Relaxed structures from a DFT study of Ru substituting for Al at the Σ5 (310)[001] symmetric tilt grain boundary in CsCl-type IrAl

They can include metastable forms and reference structures, such as a clean host or a free molecule. Learned potentials proposed many of the starting structures, and made any amorphous part.

A periodic cell (Al77Ir78Ru), relaxed in r2SCAN with the first 24 atoms held:
156
Lattice="8.9808 0 0 0 9.4666 0 0 0 25.6128" pbc="T T T"
Al 1.497 4.186 0
Al 4.49 4.186 0
Al 7.484 4.186 0
Ir 0 9.082 0
Ir 2.994 9.082 0
Ir 5.987 9.082 0
Al 1.497 1.358 1.299
Al 4.49 1.358 1.299
Al 7.484 1.358 1.299
Ir 0 6.044 1.29
Ir 2.994 6.044 1.29
Ir 5.987 6.044 1.29
Al 1.497 7.976 1.957
Al 4.49 7.976 1.957
Al 7.484 7.976 1.957
Al 1.497 7.976 23.656
Al 4.49 7.976 23.656
Al 7.484 7.976 23.656
Al 1.497 1.358 24.313
Al 4.49 1.358 24.313
Al 7.484 1.358 24.313
Ir 0 6.044 24.323
Ir 2.994 6.044 24.323
Ir 5.987 6.044 24.323
Ir 0.002 3.263 2.098
Ir 2.994 3.263 2.099
Ir 5.988 3.26 2.092
Ir 0.001 0.395 3.084
Ir 2.994 0.395 3.085
Ir 5.987 0.394 3.083
Al 1.497 5.179 3.087
Al 4.492 5.179 3.086
Al 7.483 5.178 3.085
Al 1.498 2.358 4.002
Al 4.492 2.357 4
Al 7.484 2.357 4
Ir 0.001 7.092 4.05
Ir 2.994 7.091 4.05
Ir 5.988 7.091 4.05
Ir 0 4.242 4.998
Ir 2.994 4.242 4.998
Ir 5.988 4.239 4.991
Al 1.497 8.958 4.986
Al 4.492 8.959 4.985
Al 7.484 8.959 4.985
Ir 0.001 1.406 5.909
Ir 2.994 1.406 5.909
Ir 5.988 1.405 5.909
Al 1.497 6.157 5.917
Al 4.493 6.159 5.912
Al 7.483 6.159 5.912
Al 1.498 3.305 6.895
Al 4.492 3.299 6.892
Al 7.484 3.299 6.892
Ir 0 8.059 6.902
Ir 2.996 8.059 6.902
Ir 5.988 8.058 6.905
Al 1.498 0.502 7.834
Al 4.488 0.499 7.839
Al 7.488 0.499 7.839
Ir 3.005 5.223 7.8
Ir 5.988 5.217 7.802
Ir 8.971 5.223 7.8
Ir -0.001 2.364 8.76
Ir 2.997 2.364 8.76
Ir 5.988 2.366 8.761
Al 1.498 7.115 8.792
Al 4.508 7.114 8.806
Al 7.468 7.114 8.806
Al 1.498 4.261 9.693
Al 4.503 4.268 9.714
Al 7.474 4.267 9.715
Ir 0.013 9.059 9.746
Ir 2.983 9.059 9.746
Ir 5.988 9.072 9.744
Ir 2.999 6.155 10.622
Ir 8.975 6.154 10.622
Ir 5.988 6.195 10.717
Al 1.499 1.472 10.883
Al 4.48 1.492 10.88
Al 7.498 1.492 10.88
Ir 0.02 3.446 11.513
Ir 2.976 3.447 11.513
Ir 5.988 3.428 11.523
Al 4.483 8.083 11.508
Al 7.495 8.084 11.508
Al 1.498 7.984 11.561
Ir 0 0.357 12.807
Ir 3.001 0.355 12.806
Ir 5.991 0.375 12.807
Al 4.405 5.278 12.808
Al 7.574 5.277 12.807
Ru 1.496 5.546 12.805
Ir 0.019 3.447 14.102
Ir 2.977 3.448 14.101
Ir 5.989 3.432 14.092
Al 1.499 7.986 14.053
Al 4.482 8.084 14.107
Al 7.495 8.085 14.108
Al 1.499 1.474 14.729
Al 4.479 1.494 14.732
Al 7.498 1.494 14.733
Ir 5.989 6.198 14.899
Ir 3 6.157 14.991
Ir 8.977 6.157 14.991
Al 1.498 4.263 15.92
Al 4.502 4.27 15.9
Al 7.474 4.27 15.901
Ir 0.013 9.062 15.869
Ir 2.983 9.063 15.868
Ir 5.989 9.076 15.87
Al 1.498 7.116 16.822
Al 4.508 7.115 16.808
Al 7.469 7.115 16.808
Ir 2.997 2.366 16.854
Ir 5.988 2.369 16.853
Ir 8.98 2.366 16.854
Al 1.498 0.504 17.78
Al 4.488 0.501 17.775
Al 7.488 0.501 17.775
Ir 3.005 5.225 17.813
Ir 5.988 5.219 17.812
Ir 8.972 5.225 17.813
Al 1.498 3.306 18.718
Al 4.492 3.301 18.721
Al 7.484 3.301 18.721
Ir -0.001 8.06 18.712
Ir 2.995 8.06 18.712
Ir 5.988 8.059 18.708
Ir 0.001 1.407 19.705
Ir 2.994 1.407 19.704
Ir 5.987 1.405 19.705
Al 1.497 6.157 19.697
Al 4.493 6.159 19.701
Al 7.483 6.159 19.701
Ir 0 4.242 20.615
Ir 2.994 4.242 20.615
Ir 5.987 4.239 20.622
Al 1.497 8.959 20.627
Al 4.491 8.959 20.627
Al 7.483 8.959 20.627
Al 1.497 2.36 21.611
Al 4.492 2.358 21.613
Al 7.483 2.358 21.613
Ir 0 7.091 21.563
Ir 2.993 7.091 21.563
Ir 5.987 7.091 21.563
Ir 0 0.394 22.528
Ir 2.993 0.394 22.528
Ir 5.987 0.393 22.529
Al 1.497 5.179 22.526
Al 4.491 5.178 22.527
Al 7.483 5.178 22.527
Ir 0 3.263 23.514
Ir 2.993 3.263 23.514
Ir 5.987 3.259 23.52

A periodic cell (Al77Ir78Ru), relaxed in r2SCAN with the first 24 atoms held:
156
Lattice="8.9808 0 0 0 9.4666 0 0 0 25.6128" pbc="T T T"
Al 1.497 4.186 0
Al 4.49 4.186 0
Al 7.484 4.186 0
Ir 0 9.082 0
Ir 2.994 9.082 0
Ir 5.987 9.082 0
Al 1.497 1.358 1.299
Al 4.49 1.358 1.299
Al 7.484 1.358 1.299
Ir 0 6.044 1.29
Ir 2.994 6.044 1.29
Ir 5.987 6.044 1.29
Al 1.497 7.976 1.957
Al 4.49 7.976 1.957
Al 7.484 7.976 1.957
Al 1.497 7.976 23.656
Al 4.49 7.976 23.656
Al 7.484 7.976 23.656
Al 1.497 1.358 24.313
Al 4.49 1.358 24.313
Al 7.484 1.358 24.313
Ir 0 6.044 24.323
Ir 2.994 6.044 24.323
Ir 5.987 6.044 24.323
Ir 0 3.258 2.097
Ir 2.993 3.258 2.097
Ir 5.987 3.257 2.09
Ir 0 0.385 3.073
Ir 2.994 0.386 3.074
Ir 5.987 0.384 3.076
Al 1.497 5.171 3.084
Al 4.49 5.169 3.084
Al 7.484 5.169 3.084
Al 1.497 2.346 3.996
Al 4.495 2.346 3.996
Al 7.48 2.346 3.996
Ir 2.995 7.073 4.036
Ir 5.987 7.073 4.044
Ir 8.979 7.073 4.035
Ir 2.995 4.222 4.992
Ir 5.987 4.221 4.993
Ir 8.98 4.222 4.992
Al 1.497 8.932 4.973
Al 4.493 8.935 4.978
Al 7.482 8.935 4.977
Ir 2.998 1.387 5.886
Ir 5.987 1.381 5.902
Ir 8.977 1.386 5.886
Al 1.497 6.135 5.911
Al 4.49 6.133 5.912
Al 7.485 6.133 5.912
Al 1.497 3.276 6.89
Al 4.492 3.269 6.898
Al 7.483 3.269 6.898
Ir 3.005 8.023 6.857
Ir 5.987 8.024 6.897
Ir 8.97 8.023 6.856
Al 1.498 0.48 7.773
Al 4.498 0.465 7.835
Al 7.477 0.465 7.835
Ir 3.003 5.179 7.802
Ir 5.987 5.189 7.811
Ir 8.972 5.179 7.801
Ir 0.004 2.327 8.748
Ir 2.991 2.328 8.748
Ir 5.987 2.337 8.767
Al 1.497 7.047 8.773
Al 4.501 7.072 8.815
Al 7.473 7.071 8.814
Ir 0.044 8.975 9.619
Ir 2.95 8.976 9.62
Al 1.497 4.222 9.716
Al 4.5 4.254 9.738
Al 7.475 4.254 9.738
Ir 5.988 9.024 9.765
Ir 0.012 6.135 10.665
Ir 2.982 6.136 10.667
Al 4.462 1.433 10.841
Al 7.513 1.433 10.841
Ir 5.987 6.205 10.76
Al 1.497 1.326 10.908
Ir 0.008 3.354 11.509
Ir 2.985 3.354 11.509
Ir 5.988 3.382 11.527
Al 4.341 8.158 11.514
Al 7.634 8.158 11.514
Ru 1.494 8.107 11.689
Ir 5.989 0.448 12.835
Al 1.498 5.338 12.781
Al 4.469 5.271 12.78
Al 7.509 5.27 12.78
Ir 3.007 0.695 12.997
Ir 8.972 0.696 12.999
Ir 3.006 3.47 14.103
Ir 5.989 3.478 14.1
Ir 8.973 3.47 14.104
Al 1.5 8.237 14.054
Al 4.481 8.209 14.101
Al 7.498 8.21 14.101
Al 4.516 1.556 14.834
Al 7.461 1.556 14.834
Al 1.499 1.576 14.873
Ir 3.004 6.275 14.873
Ir 5.99 6.269 14.877
Ir 8.977 6.276 14.871
Al 1.499 4.364 15.871
Al 4.487 4.364 15.883
Al 7.492 4.365 15.883
Ir 0.006 9.104 15.922
Ir 2.992 9.104 15.922
Ir 5.989 9.112 15.907
Al 1.499 7.149 16.784
Al 4.489 7.144 16.791
Al 7.49 7.144 16.791
Ir 0 2.434 16.882
Ir 2.997 2.434 16.881
Ir 5.989 2.432 16.872
Al 1.498 0.55 17.805
Al 4.49 0.549 17.8
Al 7.487 0.549 17.8
Ir 0.005 5.266 17.807
Ir 2.992 5.266 17.808
Ir 5.989 5.266 17.802
Al 1.498 3.351 18.736
Al 4.494 3.352 18.736
Al 7.484 3.352 18.736
Ir 0.002 8.089 18.719
Ir 2.994 8.089 18.719
Ir 5.989 8.092 18.71
Ir 0.001 1.442 19.721
Ir 2.994 1.442 19.721
Ir 5.988 1.44 19.718
Al 1.498 6.191 19.7
Al 4.492 6.191 19.696
Al 7.485 6.191 19.696
Ir 0 4.269 20.628
Ir 2.994 4.269 20.628
Ir 5.987 4.271 20.626
Al 1.497 8.979 20.629
Al 4.491 8.979 20.626
Al 7.484 8.979 20.626
Al 1.497 2.38 21.624
Al 4.492 2.38 21.622
Al 7.484 2.38 21.623
Ir 0 7.111 21.568
Ir 2.994 7.11 21.568
Ir 5.987 7.11 21.566
Ir 0 0.406 22.533
Ir 2.994 0.406 22.533
Ir 5.987 0.404 22.533
Al 1.497 5.193 22.528
Al 4.491 5.192 22.528
Al 7.484 5.192 22.528
Ir 0.001 3.268 23.527
Ir 2.994 3.268 23.527
Ir 5.988 3.267 23.525

A periodic cell (Al77Ir78Ru), relaxed in r2SCAN with the first 24 atoms held:
156
Lattice="8.9808 0 0 0 9.4666 0 0 0 25.6128" pbc="T T T"
Al 1.497 4.186 0
Al 4.49 4.186 0
Al 7.484 4.186 0
Ir 0 9.082 0
Ir 2.994 9.082 0
Ir 5.987 9.082 0
Al 1.497 1.358 1.299
Al 4.49 1.358 1.299
Al 7.484 1.358 1.299
Ir 0 6.044 1.29
Ir 2.994 6.044 1.29
Ir 5.987 6.044 1.29
Al 1.497 7.976 1.957
Al 4.49 7.976 1.957
Al 7.484 7.976 1.957
Al 1.497 7.976 23.656
Al 4.49 7.976 23.656
Al 7.484 7.976 23.656
Al 1.497 1.358 24.313
Al 4.49 1.358 24.313
Al 7.484 1.358 24.313
Ir 0 6.044 24.323
Ir 2.994 6.044 24.323
Ir 5.987 6.044 24.323
Ir 0.003 3.264 2.084
Ir 2.994 3.264 2.085
Ir 5.989 3.263 2.086
Ir 0.001 0.397 3.071
Ir 2.994 0.397 3.071
Ir 5.987 0.395 3.072
Al 1.497 5.181 3.083
Al 4.492 5.179 3.084
Al 7.483 5.179 3.084
Al 1.497 2.366 3.989
Al 4.493 2.368 3.987
Al 7.483 2.367 3.987
Ir 2.995 7.089 4.027
Ir 5.987 7.09 4.038
Ir 8.979 7.089 4.026
Ir 2.995 4.244 4.988
Ir 5.987 4.244 4.995
Ir 8.98 4.244 4.988
Al 1.497 8.952 4.972
Al 4.492 8.954 4.973
Al 7.483 8.954 4.972
Ir 2.998 1.416 5.876
Ir 5.987 1.414 5.882
Ir 8.977 1.415 5.876
Al 1.497 6.16 5.903
Al 4.493 6.158 5.908
Al 7.482 6.158 5.908
Ir 3.003 8.037 6.844
Ir 8.972 8.037 6.843
Al 1.497 3.312 6.89
Al 4.495 3.31 6.904
Al 7.48 3.31 6.903
Ir 5.988 8.057 6.883
Al 1.497 0.519 7.764
Al 4.506 0.519 7.792
Al 7.47 0.519 7.792
Ir 2.998 5.229 7.808
Ir 5.988 5.236 7.819
Ir 8.978 5.229 7.807
Ir 0.009 2.375 8.75
Ir 2.986 2.375 8.75
Ir 5.988 2.386 8.764
Al 1.497 7.103 8.79
Al 4.494 7.116 8.812
Al 7.481 7.115 8.812
Ir 0.001 9.053 9.572
Ir 2.993 9.053 9.574
Al 1.497 4.312 9.706
Al 4.487 4.311 9.746
Al 7.488 4.311 9.746
Ir 5.988 9.089 9.711
Ir 5.987 6.237 10.743
Ir 2.987 6.26 10.749
Ir 0.006 6.26 10.751
Ru 1.495 1.44 10.939
Al 4.382 1.467 10.882
Al 7.596 1.467 10.883
Ir 5.987 3.395 11.516
Ir 0.035 3.479 11.546
Ir 2.959 3.478 11.546
Al 4.441 8.207 11.494
Al 7.535 8.208 11.494
Al 1.496 8.324 11.474
Ir 5.989 0.442 12.839
Al 1.498 5.34 12.818
Al 4.511 5.301 12.81
Al 7.466 5.301 12.811
Ir 0.047 0.461 13.041
Ir 2.952 0.46 13.037
Ir 0 3.438 14.111
Ir 2.997 3.438 14.11
Ir 5.989 3.426 14.108
Al 1.498 8.11 14.124
Al 4.49 8.134 14.112
Al 7.488 8.135 14.112
Al 4.503 1.505 14.818
Al 7.475 1.505 14.818
Al 1.499 1.522 14.887
Ir 2.999 6.215 14.915
Ir 5.989 6.221 14.905
Ir 8.979 6.214 14.916
Al 1.499 4.304 15.9
Al 4.496 4.303 15.9
Al 7.481 4.303 15.901
Ir 3.004 9.061 15.943
Ir 5.989 9.07 15.921
Ir 8.974 9.061 15.944
Al 1.498 7.111 16.821
Al 4.492 7.109 16.818
Al 7.485 7.109 16.818
Ir 2.998 2.392 16.886
Ir 5.989 2.386 16.882
Ir 8.979 2.392 16.887
Al 1.498 0.511 17.814
Al 4.492 0.513 17.813
Al 7.485 0.513 17.813
Ir 0.001 5.229 17.818
Ir 2.995 5.229 17.817
Ir 5.989 5.231 17.815
Al 1.498 3.319 18.744
Al 4.494 3.319 18.745
Al 7.482 3.319 18.745
Ir 0 8.06 18.732
Ir 2.996 8.06 18.732
Ir 5.988 8.061 18.727
Ir 0.001 1.417 19.727
Ir 2.994 1.416 19.727
Ir 5.988 1.414 19.727
Al 1.498 6.165 19.708
Al 4.491 6.164 19.708
Al 7.485 6.164 19.708
Ir 0 4.249 20.633
Ir 2.994 4.249 20.633
Ir 5.987 4.249 20.632
Al 1.497 8.959 20.638
Al 4.491 8.96 20.638
Al 7.485 8.96 20.638
Al 1.498 2.365 21.626
Al 4.491 2.365 21.627
Al 7.483 2.365 21.627
Ir 0 7.095 21.572
Ir 2.994 7.095 21.572
Ir 5.987 7.093 21.572
Ir 0 0.396 22.538
Ir 2.993 0.395 22.538
Ir 5.987 0.394 22.538
Al 1.497 5.183 22.534
Al 4.491 5.181 22.534
Al 7.484 5.181 22.535
Ir 0.001 3.263 23.526
Ir 2.993 3.263 23.527
Ir 5.987 3.262 23.527

A periodic cell (Al77Ir78Ru), relaxed in r2SCAN with the first 24 atoms held:
156
Lattice="8.9808 0 0 0 9.4666 0 0 0 25.6128" pbc="T T T"
Al 1.497 4.186 0
Al 4.49 4.186 0
Al 7.484 4.186 0
Ir 0 9.082 0
Ir 2.994 9.082 0
Ir 5.987 9.082 0
Al 1.497 1.358 1.299
Al 4.49 1.358 1.299
Al 7.484 1.358 1.299
Ir 0 6.044 1.29
Ir 2.994 6.044 1.29
Ir 5.987 6.044 1.29
Al 1.497 7.976 1.957
Al 4.49 7.976 1.957
Al 7.484 7.976 1.957
Al 1.497 7.976 23.656
Al 4.49 7.976 23.656
Al 7.484 7.976 23.656
Al 1.497 1.358 24.313
Al 4.49 1.358 24.313
Al 7.484 1.358 24.313
Ir 0 6.044 24.323
Ir 2.994 6.044 24.323
Ir 5.987 6.044 24.323
Ir 0.001 3.262 2.089
Ir 2.996 3.262 2.088
Ir 5.989 3.261 2.089
Ir 0.001 0.393 3.081
Ir 2.993 0.393 3.081
Ir 5.987 0.392 3.079
Al 1.497 5.175 3.082
Al 4.491 5.177 3.083
Al 7.485 5.177 3.083
Al 1.498 2.36 3.995
Al 4.489 2.357 3.992
Al 7.487 2.357 3.992
Ir 0.001 7.089 4.043
Ir 2.992 7.089 4.043
Ir 5.987 7.09 4.044
Ir 0.001 4.236 4.981
Ir 2.993 4.236 4.981
Ir 5.987 4.238 4.986
Al 1.497 8.954 4.984
Al 4.487 8.954 4.985
Al 7.488 8.954 4.985
Ir 0.003 1.408 5.9
Ir 2.991 1.408 5.9
Ir 5.988 1.406 5.894
Al 1.497 6.154 5.908
Al 4.495 6.16 5.901
Al 7.48 6.16 5.901
Al 1.497 3.314 6.922
Al 4.494 3.3 6.883
Al 7.482 3.299 6.883
Ir 0.005 8.052 6.897
Ir 2.99 8.052 6.897
Ir 5.988 8.055 6.896
Al 1.497 0.499 7.818
Al 4.492 0.499 7.809
Al 7.483 0.499 7.81
Ir 3.022 5.221 7.774
Ir 5.988 5.226 7.802
Ir 8.952 5.222 7.775
Ir 3.009 2.359 8.771
Ir 5.987 2.37 8.752
Ir 8.966 2.359 8.77
Al 1.498 7.033 8.842
Al 4.486 7.102 8.809
Al 7.488 7.103 8.809
Al 4.478 4.301 9.711
Al 7.497 4.3 9.712
Ir -0.001 9.06 9.712
Ir 2.995 9.06 9.712
Ir 5.988 9.068 9.711
Ru 1.497 4.31 9.774
Ir 5.986 6.213 10.711
Al 1.498 1.497 10.844
Al 4.502 1.47 10.849
Al 7.473 1.47 10.849
Ir 3.031 6.224 10.783
Ir 8.943 6.224 10.778
Ir 3.038 3.393 11.546
Ir 5.987 3.421 11.511
Ir 8.936 3.392 11.546
Al 1.497 8.142 11.512
Al 4.503 8.143 11.518
Al 7.473 8.142 11.518
Ir 0.002 0.405 12.837
Ir 2.996 0.405 12.837
Ir 5.99 0.39 12.836
Al 1.498 5.295 12.813
Al 4.504 5.289 12.823
Al 7.474 5.289 12.822
Ir 0.006 3.428 14.103
Ir 2.992 3.429 14.102
Ir 5.989 3.426 14.101
Al 1.499 8.122 14.115
Al 4.486 8.117 14.116
Al 7.492 8.117 14.116
Al 1.499 1.495 14.78
Al 4.492 1.497 14.778
Al 7.486 1.497 14.778
Ir 0.004 6.213 14.914
Ir 2.993 6.213 14.915
Ir 5.989 6.215 14.904
Al 1.498 4.301 15.911
Al 4.493 4.295 15.896
Al 7.485 4.295 15.896
Ir 0.002 9.079 15.904
Ir 2.995 9.079 15.905
Ir 5.989 9.077 15.9
Al 1.498 7.111 16.814
Al 4.492 7.11 16.811
Al 7.485 7.11 16.811
Ir 0.004 2.385 16.865
Ir 2.993 2.385 16.866
Ir 5.989 2.383 16.863
Al 1.498 0.515 17.802
Al 4.492 0.515 17.799
Al 7.485 0.515 17.799
Ir 0 5.228 17.811
Ir 2.997 5.228 17.811
Ir 5.989 5.229 17.806
Al 1.498 3.313 18.733
Al 4.492 3.313 18.73
Al 7.485 3.313 18.73
Ir 0.001 8.062 18.717
Ir 2.995 8.062 18.717
Ir 5.988 8.062 18.716
Ir 0 1.413 19.716
Ir 2.995 1.413 19.716
Ir 5.988 1.413 19.715
Al 1.498 6.162 19.701
Al 4.492 6.162 19.702
Al 7.484 6.162 19.702
Ir 0 4.247 20.625
Ir 2.994 4.246 20.624
Ir 5.987 4.247 20.623
Al 1.497 8.96 20.632
Al 4.492 8.96 20.632
Al 7.484 8.96 20.632
Al 1.497 2.364 21.62
Al 4.491 2.363 21.62
Al 7.484 2.363 21.62
Ir 0 7.093 21.566
Ir 2.994 7.092 21.566
Ir 5.987 7.092 21.566
Ir 0 0.394 22.533
Ir 2.994 0.394 22.533
Ir 5.987 0.394 22.533
Al 1.497 5.179 22.53
Al 4.491 5.18 22.53
Al 7.484 5.18 22.53
Ir 0 3.261 23.523
Ir 2.994 3.261 23.523
Ir 5.987 3.261 23.522

A periodic cell (Al77Ir78Ru, net moment 2.1 μB), relaxed in r2SCAN with the first 24 atoms held:
156
Lattice="8.9808 0 0 0 9.4666 0 0 0 25.6128" pbc="T T T"
Al 1.497 4.186 0
Al 4.49 4.186 0
Al 7.484 4.186 0
Ir 0 9.082 0
Ir 2.994 9.082 0
Ir 5.987 9.082 0
Al 1.497 1.358 1.299
Al 4.49 1.358 1.299
Al 7.484 1.358 1.299
Ir 0 6.044 1.29
Ir 2.994 6.044 1.29
Ir 5.987 6.044 1.29
Al 1.497 7.976 1.957
Al 4.49 7.976 1.957
Al 7.484 7.976 1.957
Al 1.497 7.976 23.656
Al 4.49 7.976 23.656
Al 7.484 7.976 23.656
Al 1.497 1.358 24.313
Al 4.49 1.358 24.313
Al 7.484 1.358 24.313
Ir 0 6.044 24.323
Ir 2.994 6.044 24.323
Ir 5.987 6.044 24.323
Ir 0.001 3.263 2.098
Ir 2.994 3.263 2.098
Ir 5.988 3.26 2.093
Ir 0.001 0.394 3.083
Ir 2.994 0.394 3.084
Ir 5.987 0.394 3.082
Al 1.497 5.179 3.087
Al 4.491 5.179 3.086
Al 7.484 5.179 3.086
Al 1.498 2.359 4.001
Al 4.492 2.357 4
Al 7.484 2.358 4
Ir 0.001 7.091 4.05
Ir 2.994 7.091 4.05
Ir 5.988 7.09 4.05
Ir 0.001 4.243 4.998
Ir 2.995 4.242 4.998
Ir 5.988 4.24 4.992
Al 1.497 8.958 4.985
Al 4.491 8.958 4.985
Al 7.484 8.958 4.985
Ir 0.001 1.406 5.907
Ir 2.994 1.406 5.907
Ir 5.988 1.405 5.907
Al 1.497 6.157 5.918
Al 4.492 6.158 5.913
Al 7.484 6.158 5.913
Al 1.498 3.305 6.894
Al 4.492 3.299 6.892
Al 7.485 3.3 6.892
Ir 0.001 8.058 6.902
Ir 2.995 8.058 6.902
Ir 5.988 8.058 6.904
Al 1.498 0.502 7.832
Al 4.487 0.5 7.835
Al 7.49 0.5 7.835
Ir 3.002 5.222 7.804
Ir 5.988 5.218 7.803
Ir 8.974 5.222 7.804
Ir 0.002 2.365 8.759
Ir 2.995 2.365 8.759
Ir 5.989 2.366 8.758
Al 1.498 7.111 8.799
Al 4.504 7.115 8.802
Al 7.473 7.115 8.802
Al 1.498 4.262 9.704
Al 4.503 4.266 9.711
Al 7.474 4.266 9.712
Ir 0.013 9.06 9.745
Ir 2.984 9.06 9.744
Ir 5.989 9.074 9.739
Ir 3.015 6.155 10.637
Ir 8.961 6.155 10.637
Ir 5.988 6.199 10.712
Al 1.499 1.478 10.884
Al 4.473 1.491 10.875
Al 7.505 1.491 10.874
Ir 0.01 3.444 11.518
Ir 2.987 3.444 11.517
Ir 5.989 3.419 11.516
Al 4.488 8.09 11.506
Al 7.49 8.091 11.506
Al 1.499 7.999 11.556
Ir 3.001 0.354 12.806
Ir 5.991 0.383 12.807
Ir 8.98 0.355 12.807
Al 4.468 5.258 12.807
Al 7.51 5.257 12.807
Ru 1.498 5.588 12.806
Ir 0.008 3.446 14.098
Ir 2.987 3.448 14.097
Ir 5.988 3.423 14.1
Al 1.498 8 14.058
Al 4.487 8.092 14.109
Al 7.49 8.092 14.109
Al 1.499 1.48 14.728
Al 4.473 1.493 14.737
Al 7.504 1.493 14.737
Ir 5.988 6.202 14.904
Ir 3.015 6.158 14.977
Ir 8.961 6.158 14.976
Al 1.498 4.265 15.911
Al 4.503 4.269 15.904
Al 7.473 4.269 15.904
Ir 0.013 9.064 15.87
Ir 2.984 9.064 15.87
Ir 5.989 9.078 15.876
Al 1.498 7.113 16.814
Al 4.504 7.117 16.812
Al 7.473 7.117 16.812
Ir 0.001 2.367 16.855
Ir 2.994 2.367 16.855
Ir 5.988 2.368 16.855
Al 1.498 0.504 17.782
Al 4.486 0.502 17.779
Al 7.49 0.502 17.779
Ir 3.002 5.224 17.81
Ir 5.988 5.221 17.812
Ir 8.974 5.224 17.81
Al 1.497 3.307 18.719
Al 4.491 3.302 18.722
Al 7.485 3.301 18.722
Ir 0 8.059 18.711
Ir 2.994 8.059 18.711
Ir 5.988 8.06 18.709
Ir 0.001 1.407 19.707
Ir 2.994 1.407 19.706
Ir 5.988 1.406 19.706
Al 1.497 6.157 19.696
Al 4.491 6.159 19.7
Al 7.484 6.159 19.7
Ir 0 4.243 20.615
Ir 2.994 4.243 20.615
Ir 5.987 4.24 20.621
Al 1.497 8.958 20.628
Al 4.491 8.959 20.628
Al 7.484 8.959 20.628
Al 1.497 2.36 21.613
Al 4.491 2.359 21.613
Al 7.484 2.358 21.613
Ir 0 7.091 21.563
Ir 2.993 7.091 21.563
Ir 5.987 7.09 21.563
Ir 0 0.393 22.529
Ir 2.994 0.393 22.529
Ir 5.987 0.393 22.53
Al 1.497 5.178 22.526
Al 4.491 5.178 22.527
Al 7.484 5.178 22.527
Ir 0 3.262 23.515
Ir 2.994 3.262 23.515
Ir 5.988 3.26 23.52
